Relaxed structures from a DFT study of interstitial O near the interface of orthorhombic HfO2(100) on amorphous SiO2

They can include metastable forms and reference structures, such as a clean host or a free molecule. Learned potentials proposed many of the starting structures, and made any amorphous part.

A periodic cell (Hf50O175Si37, charge -2), relaxed in r2SCAN:
262
Lattice="11.2608 0 0 0.0512 11.2991 0 0 0 25.829" pbc="T T T"
O 11.16 10.279 0.032
O 2.877 6.069 0.087
O 6.675 1.148 0.151
O 4.951 7.711 0.225
O 9.244 1.939 0.283
O 0.357 6.802 0.278
O 7.256 8.892 0.306
O 2.45 10.967 0.33
O 4.84 4.179 0.427
Hf 2.416 1.888 0.896
Hf 9.081 4.138 0.932
Hf 1.107 5 0.925
Hf 3.544 9.325 1.011
Hf 11.249 8.61 1.149
Hf 4.602 5.933 1.24
Hf 6.799 10.748 1.228
Hf 5.875 2.833 1.345
Hf 10.422 0.653 1.414
Hf 8.206 7.399 1.382
O 8.747 10.742 1.744
O 4.222 1.624 1.773
O 10.874 3.715 1.829
O 6.551 6.198 1.846
O 1.857 8.457 1.847
O 0.946 1.121 2.441
O 2.024 3.421 2.426
O 7.674 3.352 2.413
O 5.328 10.085 2.375
O 9.9 7.931 2.525
O 3.207 5.598 2.613
O 8.863 5.614 2.563
O 4.152 7.914 2.619
O 6.462 1.051 2.718
O 10.994 10.221 2.654
O 0.722 6.148 2.927
O 5.294 4.004 3.049
O 7.494 8.618 3.009
O 3.016 10.706 3.01
O 9.765 1.651 3.107
Hf 4.587 0.542 3.579
Hf 0.271 2.868 3.589
Hf 7.03 5.126 3.621
Hf 2.419 7.336 3.58
Hf 9.237 9.687 3.685
Hf 5.634 8.587 3.933
Hf 7.918 1.84 4
Hf 3.419 4.089 3.986
Hf 10.27 6.307 3.994
Hf 1.258 10.871 3.952
O 3.478 1.99 4.447
O 10.303 4.246 4.505
O 5.79 6.519 4.456
O 1.242 8.771 4.474
O 8.061 11.076 4.508
O 0.504 1.315 5.008
O 7.269 3.588 5.041
O 9.532 8.101 5.026
O 5.045 10.344 4.994
O 2.736 5.835 5.079
O 1.669 3.565 5.203
O 8.432 5.833 5.185
O 3.919 8.081 5.218
O 10.671 10.366 5.232
O 6.149 1.323 5.294
O 9.119 2.043 5.749
O 4.64 4.271 5.715
O 0.168 6.531 5.714
O 6.909 8.81 5.676
O 2.449 11.068 5.704
Hf 4.551 6.35 6.247
Hf 0.07 8.626 6.239
Hf 2.292 1.821 6.253
Hf 9.068 4.099 6.267
Hf 6.822 10.881 6.253
Hf 10.324 0.653 6.587
Hf 5.832 2.897 6.637
Hf 1.356 5.137 6.636
Hf 8.082 7.422 6.567
Hf 3.635 9.664 6.583
O 6.395 6.214 7.084
O 1.909 8.535 7.107
O 8.64 10.799 7.136
O 4.107 1.75 7.164
O 10.893 3.972 7.151
O 0.833 1.151 7.572
O 9.865 7.947 7.608
O 5.391 10.223 7.617
O 7.61 3.444 7.689
O 3.141 5.662 7.657
O 8.747 5.682 7.809
O 4.264 7.96 7.815
O 10.998 10.193 7.787
O 6.5 1.173 7.923
O 1.979 3.396 7.908
O 0.76 6.25 8.333
O 7.498 8.536 8.312
O 9.741 1.75 8.409
O 5.235 3.947 8.406
O 3.065 10.787 8.356
Hf 9.187 9.719 8.846
Hf 4.725 0.662 8.925
Hf 0.183 2.889 8.928
Hf 6.921 5.212 8.886
Hf 2.498 7.42 8.852
Hf 1.22 10.801 9.129
Hf 10.168 6.413 9.163
Hf 7.899 1.933 9.318
Hf 3.412 4.035 9.333
Hf 5.677 8.683 9.261
O 5.667 6.585 9.648
O 1.193 8.741 9.625
O 10.277 4.338 9.811
O 8.204 11.219 9.894
O 3.506 1.96 9.959
O 0.625 1.237 10.084
O 2.705 5.827 10.22
O 9.557 8.153 10.197
O 5.136 10.446 10.201
O 10.653 10.363 10.321
O 7.276 3.714 10.373
O 8.377 5.961 10.371
O 3.862 8.18 10.483
O 6.146 1.466 10.565
O 1.603 3.538 10.62
O 6.964 8.923 10.927
O 4.636 4.307 11.011
O 11.241 6.545 11.007
O 9.103 2.204 11.128
O 2.236 10.822 11.097
Hf 4.425 6.395 11.407
Hf 0.114 8.652 11.417
Hf 2.163 1.564 11.509
Hf 9.007 4.27 11.486
Hf 6.707 10.935 11.613
Hf 9.973 0.426 11.662
Hf 8.2 7.543 11.823
Hf 1.21 5.26 11.851
Hf 5.892 3.051 12.078
O 6.345 6.348 12.11
O 1.813 8.197 12.243
Hf 3.321 9.48 12.297
O 10.814 3.971 12.509
O 8.44 11.043 12.522
O 0.299 1.489 12.585
O 2.997 5.797 12.796
O 9.858 8.175 12.847
O 3.481 0.993 12.919
O 10.968 10.289 12.89
O 8.745 5.792 12.967
O 5.179 10.337 13.006
O 6.079 1.259 13.072
O 4.589 7.724 13.125
O 7.458 3.789 13.177
O 1.887 3.255 13.31
Si 0.261 2.854 13.449
O 4.545 3.455 13.517
Si 6.07 7.2 13.537
O 7.258 8.246 13.51
Si 4.797 0.48 13.74
O 0.802 5.84 13.764
Si 10.307 9.27 14.002
Si 7.791 5.126 14.141
O 2.705 9.846 14.143
Si 2.284 6.125 14.307
Si 3.201 3.515 14.381
O 6.436 5.974 14.566
O 10.866 2.601 14.845
O 0.328 8.687 14.766
O 9.16 9.638 15.064
O 2.928 4.902 15.151
O 2.557 7.446 15.159
Si 1.877 8.929 15.187
O 4.78 0.564 15.356
O 3.038 2.37 15.481
O 8.643 4.94 15.478
O 0.471 0.299 15.871
Si 11.09 1.747 16.245
O 9.406 7.364 16.27
Si 4.263 1.773 16.359
O 5.414 2.906 16.513
Si 9.136 8.951 16.574
Si 9.417 5.791 16.663
O 1.792 9.529 16.69
O 9.667 1.433 16.872
O 10.873 5.128 16.871
O 0.72 2.77 17.132
Si 0.541 10.5 17.117
O 10.431 9.616 17.29
O 7.729 9.15 17.375
O 7.794 2.928 17.714
O 3.7 1.413 17.832
Si 6.296 3.37 17.825
Si 11.212 3.942 17.973
O 6.214 4.991 18.054
O 8.731 5.655 18.094
Si 9.024 1.91 18.329
O 0.641 0.123 18.404
O 7.909 0.695 18.703
O 9.943 3.309 18.674
Si 7.365 5.766 18.917
Si 6.991 8.904 18.86
O 5.567 2.699 19.106
O 0.938 4.566 19.079
O 7.143 7.323 19.107
O 5.354 9.028 19.162
Si 4.221 1.859 19.325
O 9.953 1.084 19.602
O 1.218 7.128 19.643
Si 11.3 11.151 19.933
O 7.63 9.846 19.951
Si 8.663 11.191 19.987
O 4.549 0.504 20.103
O 1.142 9.838 20.077
Si 1.24 5.619 20.228
O 3.271 2.749 20.331
O 9.991 10.225 20.323
O 7.509 5.101 20.387
Si 1.568 8.43 20.577
Si 4.746 8.741 20.65
O 3.184 8.42 20.664
O 2.695 5.263 20.846
O 0.688 0.743 21.153
O 5.101 4.414 21.171
Si 3.568 4.012 21.337
O 8.05 0.646 21.354
O 5.455 7.454 21.36
O 0.238 5.59 21.528
Si 6.629 4.579 21.625
Si 4.593 0.182 21.683
O 5.013 9.922 21.748
O 0.854 8.102 22.026
O 7.253 3.174 22.096
O 3.142 0.486 22.296
Si 7.239 1.571 22.317
Si 1.561 0.763 22.463
O 5.687 1.095 22.462
Si 0.417 6.702 22.698
O 6.561 5.662 22.858
Si 5.597 6.971 22.88
O 3.346 3.766 22.951
O 1.367 2.213 23.19
O 4.17 6.723 23.619
O 10.341 6.72 23.619
O 1.162 10.963 23.612
O 1.631 6.341 23.716
O 8.017 1.425 23.762
O 6.313 8.144 23.783
Si 2.537 2.918 24.066
Si 2.85 7.001 24.547
O 3.361 1.832 24.931
O 2.694 8.526 25.094
Si 7.872 1.972 25.224
Si 10.155 6.447 25.206
Si 5.915 8.705 25.213
Si 1.128 11.128 25.186
O 1.897 3.633 25.465
O 10.649 4.804 25.502
O 7.401 3.474 25.615
O 5.235 10.139 25.564
O 0.583 1.29 25.758
O 8.609 5.908 25.787
O 9.649 7.998 25.803

A periodic cell (Hf50O175Si37, charge +1, net moment 1 μB), relaxed in r2SCAN:
262
Lattice="11.2608 0 0 0.0512 11.2991 0 0 0 25.829" pbc="T T T"
O 9.649 7.998 0.022
O 11.162 10.246 0.034
O 6.699 1.108 0.156
O 2.892 6.034 0.177
O 4.963 7.65 0.234
O 9.269 1.932 0.329
O 0.344 6.779 0.345
O 7.253 8.871 0.296
O 4.857 4.154 0.428
O 2.438 10.919 0.419
Hf 1.106 4.962 0.927
Hf 2.408 1.845 0.965
Hf 9.082 4.135 0.956
Hf 3.558 9.299 1.072
Hf 11.253 8.6 1.193
Hf 4.63 5.884 1.301
Hf 6.803 10.715 1.259
Hf 10.43 0.63 1.436
Hf 5.881 2.811 1.361
Hf 8.204 7.4 1.414
O 4.228 1.617 1.812
O 10.877 3.706 1.842
O 8.755 10.725 1.764
O 6.567 6.196 1.881
O 1.859 8.439 1.889
O 7.675 3.343 2.428
O 2.025 3.413 2.438
O 5.324 10.079 2.414
O 0.948 1.11 2.462
O 8.87 5.603 2.583
O 4.16 7.9 2.647
O 9.896 7.925 2.565
O 6.473 1.036 2.732
O 3.221 5.59 2.669
O 11.001 10.21 2.677
O 5.292 4.016 3.043
O 0.727 6.125 2.96
O 7.483 8.635 3.021
O 9.77 1.635 3.129
O 3.023 10.697 3.057
Hf 4.6 0.537 3.611
Hf 0.263 2.863 3.607
Hf 7.036 5.118 3.641
Hf 2.415 7.32 3.602
Hf 9.235 9.686 3.706
Hf 7.922 1.832 4.012
Hf 3.416 4.079 4.01
Hf 10.273 6.301 4.007
Hf 5.63 8.58 3.963
Hf 1.263 10.856 3.98
O 3.478 1.978 4.48
O 10.296 4.236 4.524
O 5.794 6.517 4.481
O 1.235 8.764 4.505
O 8.053 11.071 4.54
O 0.502 1.308 5.031
O 5.036 10.339 5.044
O 7.264 3.576 5.056
O 2.727 5.826 5.113
O 9.519 8.1 5.053
O 1.661 3.557 5.217
O 8.427 5.829 5.203
O 3.909 8.075 5.243
O 6.133 1.317 5.307
O 10.659 10.365 5.252
O 4.641 4.266 5.728
O 0.154 6.529 5.739
O 6.899 8.812 5.709
O 2.435 11.059 5.743
O 9.113 2.039 5.77
Hf 0.056 8.623 6.246
Hf 2.289 1.815 6.265
Hf 9.062 4.096 6.273
Hf 4.546 6.345 6.254
Hf 6.813 10.88 6.268
Hf 10.319 0.653 6.592
Hf 5.827 2.892 6.644
Hf 1.346 5.132 6.634
Hf 8.079 7.417 6.572
Hf 3.632 9.661 6.605
O 6.392 6.217 7.099
O 1.893 8.547 7.137
O 4.098 1.751 7.211
O 10.882 3.972 7.172
O 8.627 10.811 7.165
O 0.821 1.154 7.599
O 9.848 7.954 7.636
O 7.6 3.449 7.702
O 3.131 5.657 7.672
O 5.396 10.224 7.694
O 8.748 5.682 7.824
O 4.252 7.962 7.836
O 10.985 10.188 7.805
O 6.485 1.173 7.941
O 1.971 3.393 7.913
O 0.748 6.259 8.341
O 7.485 8.533 8.346
O 9.729 1.757 8.434
O 5.232 3.966 8.416
O 3.061 10.793 8.373
Hf 2.47 7.418 8.833
Hf 9.167 9.727 8.843
Hf 4.709 0.657 8.946
Hf 0.169 2.905 8.928
Hf 6.913 5.227 8.876
Hf 1.206 10.831 9.115
Hf 10.162 6.431 9.168
Hf 7.886 1.942 9.304
Hf 3.404 4.05 9.302
Hf 5.665 8.695 9.267
O 5.652 6.613 9.651
O 1.213 8.76 9.686
O 10.295 4.378 9.851
O 8.187 11.224 9.929
O 3.512 1.977 9.984
O 0.587 1.252 10.113
O 2.699 5.829 10.214
O 9.557 8.171 10.226
O 10.637 10.379 10.327
O 7.257 3.72 10.369
O 8.369 5.979 10.374
O 5.007 10.437 10.351
O 3.812 8.191 10.489
O 6.136 1.452 10.567
O 1.586 3.536 10.597
O 6.941 8.96 10.944
O 4.617 4.325 11.021
O 0.053 6.628 11.013
O 2.228 10.871 11.043
O 9.078 2.222 11.14
Hf 4.421 6.401 11.391
Hf 0.077 8.718 11.403
Hf 2.151 1.587 11.488
Hf 8.979 4.284 11.481
Hf 6.748 10.961 11.639
Hf 9.971 0.468 11.651
Hf 1.201 5.249 11.798
Hf 8.178 7.562 11.81
Hf 5.861 3.047 12.024
O 6.339 6.398 12.099
Hf 3.521 9.625 12.079
O 1.885 8.395 12.339
O 10.789 3.989 12.507
O 0.273 1.496 12.622
O 8.468 11.061 12.561
O 2.978 5.83 12.762
O 9.832 8.2 12.844
O 3.481 0.909 12.895
O 10.979 10.302 12.895
O 8.706 5.814 12.961
O 6.105 1.28 13.074
O 7.383 3.821 13.145
O 4.572 7.799 13.058
O 5.221 10.354 13.111
O 1.899 3.264 13.233
Si 0.276 2.893 13.418
O 4.514 3.374 13.522
Si 6.033 7.273 13.51
O 7.256 8.276 13.525
O 0.786 5.857 13.714
Si 4.823 0.534 13.754
O 2.553 9.793 13.933
Si 10.271 9.298 13.98
Si 7.668 5.175 14.068
Si 2.265 6.108 14.264
Si 3.164 3.498 14.354
O 6.322 6.018 14.53
O 0.253 8.66 14.787
O 11.049 2.728 14.894
O 2.899 4.889 15.116
O 2.55 7.432 15.115
Si 1.828 8.874 15.077
O 9.163 9.71 15.075
O 4.774 0.692 15.375
O 8.472 5.001 15.44
O 2.888 2.362 15.472
O 0.447 0.338 15.927
Si 11.108 1.804 16.216
O 9.293 7.429 16.337
Si 4.145 1.856 16.359
O 10.753 5.1 16.407
O 5.134 3.153 16.511
O 9.576 1.569 16.65
Si 9.284 5.836 16.567
Si 9.152 9.032 16.569
O 1.852 9.551 16.557
Si 0.617 10.476 17.076
O 0.661 2.624 17.347
O 7.582 3.07 17.34
O 10.469 9.666 17.303
O 7.768 9.299 17.404
Si 6.114 3.576 17.738
O 0.128 5.209 17.722
O 3.714 1.429 17.865
Si 8.772 2.172 17.907
O 8.76 5.527 18.05
O 6.198 5.152 18.128
Si 0.019 3.69 18.378
O 0.964 11.264 18.448
O 8.137 0.951 18.732
O 9.822 3.079 18.765
Si 7.109 8.927 18.868
O 5.627 2.739 19.029
Si 7.46 5.804 18.958
O 7.439 7.388 19.166
O 5.498 8.997 19.168
Si 4.317 1.847 19.337
O 0.88 3.976 19.692
O 1.358 6.711 19.745
O 0.684 9.242 19.924
O 7.804 9.925 19.934
Si 0.441 10.824 19.919
Si 8.526 0.036 20
O 10.146 11.102 20.045
O 4.75 0.502 20.094
O 3.401 2.658 20.419
O 7.585 5.109 20.407
O 3.154 8.591 20.43
Si 1.28 5.289 20.529
Si 1.613 8.103 20.541
Si 4.756 8.718 20.604
O 1.115 0.341 21.096
O 2.761 5.092 21.11
O 5.216 4.332 21.197
O 8.154 0.855 21.314
O 5.313 7.386 21.342
Si 3.719 3.871 21.486
Si 4.764 0.15 21.681
Si 6.713 4.623 21.68
O 5.129 9.877 21.681
O 0.236 5.444 21.757
O 1.061 7.92 22.062
O 7.371 3.257 22.218
O 3.358 0.406 22.381
Si 7.338 1.663 22.406
Si 1.781 0.633 22.528
O 5.837 1.073 22.464
Si 0.471 6.62 22.846
O 6.592 5.743 22.854
Si 5.543 6.984 22.897
O 1.501 2.131 23.096
O 3.564 3.597 23.082
O 4.144 6.668 23.642
O 10.368 6.793 23.683
O 1.284 10.893 23.659
O 8.121 1.402 23.802
O 6.227 8.2 23.752
O 1.644 6.236 23.873
Si 2.597 2.818 24.124
Si 2.875 6.959 24.645
O 3.343 1.695 24.992
O 2.701 8.492 25.138
Si 5.893 8.684 25.237
Si 1.156 11.084 25.239
Si 7.908 1.944 25.275
Si 10.152 6.45 25.263
O 1.919 3.574 25.463
O 10.647 4.794 25.5
O 7.417 3.446 25.622
O 5.211 10.11 25.613
O 0.594 1.253 25.759
O 8.608 5.905 25.812

A periodic cell (Hf50O175Si37, charge -1, net moment 1 μB), relaxed in r2SCAN:
262
Lattice="11.2608 0 0 0.0512 11.2991 0 0 0 25.829" pbc="T T T"
O 11.149 10.278 0.011
O 6.712 1.116 0.193
O 2.89 6.038 0.173
O 4.961 7.644 0.2
O 9.178 1.98 0.305
O 0.356 6.794 0.332
O 7.253 8.858 0.257
O 2.438 10.934 0.394
O 4.821 4.135 0.474
Hf 2.421 1.868 0.943
Hf 1.108 4.977 0.939
Hf 9.101 4.109 0.956
Hf 3.562 9.316 1.058
Hf 11.263 8.632 1.163
Hf 6.823 10.719 1.224
Hf 4.641 5.889 1.288
Hf 10.373 0.706 1.373
Hf 5.919 2.813 1.375
Hf 8.222 7.399 1.392
O 8.767 10.724 1.739
O 4.236 1.606 1.784
O 10.91 3.671 1.831
O 6.577 6.2 1.876
O 1.865 8.443 1.876
O 0.949 1.127 2.429
O 2.056 3.425 2.439
O 5.338 10.081 2.379
O 7.703 3.352 2.484
O 9.921 7.931 2.538
O 8.886 5.619 2.583
O 4.172 7.915 2.631
O 11.009 10.229 2.65
O 6.482 1.04 2.741
O 3.255 5.601 2.677
O 0.748 6.117 2.951
O 7.505 8.639 2.998
O 3.03 10.694 3.022
O 9.779 1.635 3.127
O 5.321 4.007 3.071
Hf 4.606 0.534 3.583
Hf 0.292 2.86 3.6
Hf 7.063 5.12 3.644
Hf 2.436 7.328 3.594
Hf 9.263 9.694 3.683
Hf 5.655 8.584 3.942
Hf 1.263 10.871 3.943
Hf 7.936 1.839 4.022
Hf 3.445 4.083 4.013
Hf 10.292 6.306 4.001
O 3.502 1.98 4.462
O 10.317 4.24 4.515
O 5.814 6.523 4.479
O 1.253 8.768 4.486
O 8.083 11.07 4.527
O 0.528 1.309 5.013
O 9.548 8.106 5.036
O 5.067 10.341 5.007
O 7.285 3.591 5.084
O 2.751 5.835 5.117
O 1.691 3.559 5.219
O 8.456 5.835 5.203
O 3.936 8.08 5.231
O 10.689 10.368 5.239
O 6.173 1.321 5.321
O 4.662 4.271 5.741
O 0.181 6.528 5.734
O 6.927 8.808 5.69
O 2.464 11.061 5.713
O 9.143 2.045 5.769
Hf 0.092 8.625 6.238
Hf 2.319 1.812 6.257
Hf 9.092 4.101 6.277
Hf 4.574 6.352 6.256
Hf 6.845 10.875 6.26
Hf 10.345 0.652 6.588
Hf 1.381 5.136 6.643
Hf 8.107 7.425 6.572
Hf 3.655 9.666 6.587
Hf 5.86 2.897 6.653
O 6.417 6.222 7.106
O 1.931 8.535 7.12
O 4.131 1.75 7.183
O 10.917 3.972 7.163
O 8.658 10.806 7.159
O 0.85 1.153 7.578
O 9.884 7.955 7.624
O 5.412 10.226 7.637
O 7.637 3.447 7.718
O 3.169 5.66 7.684
O 8.772 5.687 7.817
O 4.287 7.964 7.834
O 11.02 10.193 7.794
O 2.007 3.395 7.916
O 6.524 1.174 7.954
O 0.787 6.253 8.348
O 7.52 8.545 8.334
O 9.761 1.748 8.43
O 5.262 3.955 8.43
O 3.088 10.792 8.366
Hf 4.744 0.661 8.932
Hf 0.204 2.894 8.924
Hf 6.945 5.221 8.888
Hf 2.52 7.422 8.853
Hf 9.213 9.725 8.851
Hf 1.239 10.807 9.122
Hf 10.191 6.425 9.16
Hf 7.921 1.942 9.328
Hf 3.434 4.049 9.327
Hf 5.698 8.693 9.27
O 1.226 8.748 9.639
O 5.691 6.594 9.674
O 10.292 4.348 9.811
O 8.248 11.229 9.942
O 3.534 1.97 9.968
O 0.653 1.24 10.086
O 2.736 5.838 10.24
O 9.581 8.163 10.214
O 5.149 10.451 10.236
O 10.686 10.364 10.33
O 7.289 3.725 10.395
O 8.396 5.977 10.372
O 3.886 8.189 10.511
O 6.172 1.472 10.597
O 1.613 3.551 10.605
O 4.647 4.307 11.044
O 11.275 6.562 11.007
O 6.98 8.932 10.955
O 9.124 2.216 11.145
O 2.269 10.83 11.098
Hf 4.465 6.401 11.42
Hf 0.151 8.659 11.414
Hf 2.188 1.572 11.485
Hf 9.029 4.282 11.469
Hf 6.731 10.945 11.637
Hf 9.969 0.426 11.653
Hf 1.248 5.275 11.831
Hf 8.229 7.555 11.819
Hf 5.915 3.062 12.085
O 6.384 6.341 12.139
O 1.843 8.228 12.275
Hf 3.368 9.498 12.266
O 10.833 3.998 12.493
O 0.306 1.491 12.586
O 8.461 11.047 12.565
O 3.028 5.805 12.809
O 3.494 1.014 12.921
O 9.894 8.176 12.861
O 10.992 10.307 12.908
O 8.788 5.804 12.957
O 6.11 1.278 13.1
O 4.631 7.728 13.146
O 5.198 10.364 13.05
O 1.91 3.287 13.242
O 7.486 3.797 13.204
Si 0.295 2.879 13.392
O 7.302 8.25 13.532
O 4.558 3.426 13.567
Si 6.113 7.207 13.554
Si 4.809 0.522 13.747
O 0.819 5.856 13.759
Si 10.343 9.273 13.996
Si 7.841 5.143 14.124
O 2.749 9.867 14.142
Si 2.302 6.124 14.298
Si 3.179 3.51 14.362
O 6.503 5.99 14.603
O 10.98 2.678 14.839
O 0.355 8.71 14.802
Si 1.928 8.926 15.148
O 9.215 9.611 15.104
O 2.905 4.885 15.157
O 2.586 7.44 15.164
O 4.776 0.685 15.373
O 2.857 2.341 15.44
O 8.745 4.973 15.447
O 0.394 0.293 15.938
Si 11.022 1.754 16.168
Si 4.101 1.833 16.338
O 9.502 7.355 16.419
O 5.037 3.168 16.504
O 9.479 1.542 16.599
Si 9.219 8.951 16.604
Si 9.424 5.767 16.702
O 1.859 9.534 16.667
O 10.825 5.029 17.064
Si 0.616 10.466 17.121
O 0.565 2.621 17.267
O 7.48 3.084 17.267
O 7.804 9.194 17.405
O 10.479 9.65 17.364
Si 6.024 3.591 17.719
O 3.671 1.39 17.839
Si 8.66 2.167 17.848
Si 11.074 3.79 18.101
O 6.077 5.168 18.123
O 8.612 5.549 18.06
O 0.94 11.294 18.475
O 8.014 0.983 18.709
O 9.71 3.099 18.668
Si 7.083 8.938 18.872
O 5.554 2.739 19.006
Si 7.33 5.829 18.965
O 5.455 8.992 19.122
O 7.368 7.403 19.236
Si 4.259 1.823 19.312
O 0.716 4.219 19.342
O 1.177 6.8 19.637
O 7.73 9.982 19.916
Si 0.343 10.901 19.931
Si 8.421 0.126 20.029
O 0.572 9.317 20.009
O 10.052 11.194 19.979
O 4.702 0.484 20.069
O 3.073 8.517 20.262
O 3.31 2.64 20.363
O 7.47 5.121 20.39
Si 1.193 5.35 20.359
Si 1.52 8.136 20.49
Si 4.661 8.656 20.521
O 2.705 5.095 20.849
O 1.018 0.406 21.112
O 5.148 4.263 21.219
O 8.088 0.936 21.331
O 5.23 7.338 21.288
Si 3.613 3.885 21.399
Si 4.706 0.083 21.648
O 4.902 9.787 21.64
Si 6.659 4.571 21.673
O 0.254 5.412 21.683
O 1.074 7.871 22.031
O 7.446 3.246 22.09
O 3.314 0.485 22.326
O 5.91 0.759 22.424
Si 1.735 0.665 22.522
Si 7.284 1.668 22.576
O 6.529 5.717 22.829
Si 0.481 6.566 22.807
Si 5.498 6.972 22.853
O 3.365 3.698 22.995
O 1.411 2.142 23.109
O 4.108 6.674 23.617
O 1.292 10.893 23.648
O 10.38 6.741 23.653
O 6.195 8.191 23.702
O 8.398 1.312 23.784
O 1.639 6.205 23.856
O 6.343 2.409 23.978
Si 2.523 2.856 24.096
Si 2.854 6.956 24.638
O 3.303 1.734 24.936
Si 7.759 2.026 25.106
O 2.68 8.489 25.126
Si 5.889 8.677 25.198
Si 1.148 11.111 25.225
Si 10.169 6.449 25.251
O 1.898 3.601 25.461
O 10.665 4.799 25.512
O 5.208 10.101 25.578
O 0.592 1.282 25.736
O 7.422 3.53 25.749
O 8.632 5.911 25.806
O 9.666 8.009 25.816
